Relaxed structures from a DFT study of Si2Cl6 adsorbed on a free sheet of graphene

They can include metastable forms and reference structures, such as a clean host or a free molecule. Learned potentials proposed many of the starting structures, and made any amorphous part.

A slab (C50Cl6Si2), relaxed in r2SCAN+rVV10 with the first atom held:
58
Lattice="12.2736 0 0 -6.1368 10.6293 0 0 0 21" pbc="T T F"
C 0 0 5.001
C 2.455 0 5.001
C 4.91 0 4.992
C 7.364 0 4.975
C 9.819 0 4.979
C 0 1.417 4.998
C 2.455 1.417 4.996
C 4.91 1.417 4.993
C 7.364 1.417 4.988
C 9.819 1.417 4.99
C -1.227 2.126 4.993
C 1.227 2.126 4.993
C 3.682 2.126 4.991
C 6.137 2.126 4.992
C 8.591 2.126 4.991
C -1.227 3.543 4.987
C 1.228 3.543 4.977
C 3.682 3.543 4.978
C 6.137 3.543 4.992
C 8.591 3.543 4.994
C -2.455 4.252 4.99
C 0 4.252 4.975
C 2.455 4.252 4.965
C 4.909 4.252 4.982
C 7.364 4.252 4.994
C -2.455 5.669 4.987
C 0 5.669 4.962
C 2.455 5.669 4.954
C 4.909 5.669 4.975
C 7.364 5.669 4.992
C -3.682 6.378 4.992
C -1.227 6.378 4.974
C 1.227 6.377 4.953
C 3.682 6.378 4.959
C 6.136 6.378 4.982
C -3.682 7.795 4.994
C -1.227 7.795 4.98
C 1.228 7.795 4.957
C 3.682 7.795 4.955
C 6.137 7.795 4.98
C -4.91 8.503 4.994
C -2.454 8.503 4.992
C 0 8.503 4.973
C 2.455 8.503 4.954
C 4.909 8.504 4.968
C -4.909 9.921 5.001
C -2.454 9.92 4.997
C 0 9.92 4.98
C 2.455 9.921 4.965
C 4.909 9.92 4.984
Cl 3.266 4.712 8.325
Cl -0.003 6.547 8.314
Cl 4.889 7.603 8.32
Cl 1.617 9.441 8.316
Si 3.469 6.501 9.272
Si 1.413 7.654 9.267
Cl 4.058 6.172 11.191
Cl 0.816 7.986 11.183

A slab (C50Cl6Si2), relaxed in r2SCAN+rVV10 with the first atom held:
58
Lattice="12.2736 0 0 -6.1368 10.6293 0 0 0 21" pbc="T T F"
C 0 0 5.001
C 2.455 -0.001 5.024
C 4.909 -0.001 5.048
C 7.364 -0.001 5.047
C 9.819 0 5.022
C 0 1.417 4.999
C 2.455 1.417 5.022
C 4.91 1.417 5.049
C 7.365 1.417 5.044
C 9.819 1.417 5.014
C -1.227 2.125 5.005
C 1.228 2.126 5.005
C 3.682 2.125 5.039
C 8.592 2.125 5.027
C -1.227 3.543 5.009
C 1.228 3.543 5.008
C 3.682 3.542 5.04
C 6.137 3.543 5.048
C 8.592 3.542 5.027
C -2.455 4.251 5.015
C 0 4.252 5.006
C 2.455 4.251 5.028
C 4.91 4.251 5.047
C 7.365 4.251 5.038
C -2.454 5.669 5.01
C 0 5.668 5.012
C 2.455 5.668 5.035
C 4.91 5.668 5.045
C 7.365 5.669 5.03
C -3.682 6.377 5.015
C -1.227 6.377 5.014
C 1.227 6.377 5.028
C 3.682 6.377 5.043
C 6.137 6.377 5.037
C -3.682 7.794 5.021
C -1.227 7.794 5.031
C 1.227 7.794 5.04
C 3.682 7.794 5.039
C 6.137 7.794 5.028
C -4.909 8.503 5.021
C -2.455 8.503 5.03
C 0 8.502 5.042
C 2.455 8.503 5.042
C 4.909 8.503 5.029
C -4.909 9.92 5.013
C -2.455 9.92 5.037
C 0 9.92 5.05
C 2.455 9.92 5.039
C 4.91 9.92 5.015
C 6.137 2.125 5.051
Cl 0.589 2.862 8.348
Cl 9.586 2.356 8.377
Cl -3.254 6.051 8.403
Cl 0.025 6.567 8.411
Si -1.144 3.285 9.324
Si -1.508 5.613 9.351
Cl -1.014 2.589 11.231
Cl -1.615 6.266 11.275

A slab (C50Cl6Si2), relaxed in r2SCAN+rVV10 with the first atom held:
58
Lattice="12.2736 0 0 -6.1368 10.6293 0 0 0 21" pbc="T T F"
C 0 0 5.001
C 2.455 0 5.014
C 4.91 0 5.001
C 7.365 0 4.971
C 9.819 0 4.976
C 0 1.417 5
C 2.455 1.417 5.015
C 4.91 1.417 5.005
C 7.365 1.417 4.978
C 9.819 1.417 4.976
C -1.227 2.126 4.988
C 1.227 2.126 5.011
C 3.682 2.126 5.015
C 6.137 2.126 4.997
C 8.592 2.126 4.978
C -1.227 3.543 4.996
C 1.228 3.543 5.013
C 3.682 3.543 5.018
C 6.137 3.543 5.007
C 8.592 3.543 4.992
C -2.455 4.252 4.998
C 0 4.252 5.009
C 2.455 4.252 5.018
C 4.91 4.252 5.016
C 7.364 4.252 5.005
C -2.454 5.669 5.009
C 0 5.669 5.012
C 2.455 5.669 5.015
C 4.91 5.669 5.017
C 7.364 5.669 5.013
C -3.682 6.378 5.014
C -1.227 6.378 5.011
C 1.228 6.378 5.011
C 3.682 6.378 5.013
C 6.137 6.378 5.016
C -3.682 7.795 5.016
C -1.227 7.795 5.009
C 1.228 7.795 5
C 3.682 7.795 5.001
C 6.137 7.795 5.012
C -4.909 8.503 5.014
C -2.455 8.503 5.012
C 0 8.504 4.998
C 2.455 8.504 4.99
C 4.909 8.504 5.001
C -4.909 9.921 5.011
C -2.454 9.921 5.011
C 0.001 9.921 4.986
C 2.455 9.921 4.974
C 4.909 9.921 4.991
Cl 9.913 2.879 8.266
Cl 3.672 9.347 8.337
Cl 6.786 0.115 8.363
Si 2.354 10.443 9.433
Si 9.442 1.871 9.969
Cl 11.128 1.559 11.063
Cl 8.106 2.955 11.054
Cl 1.908 9.449 11.151
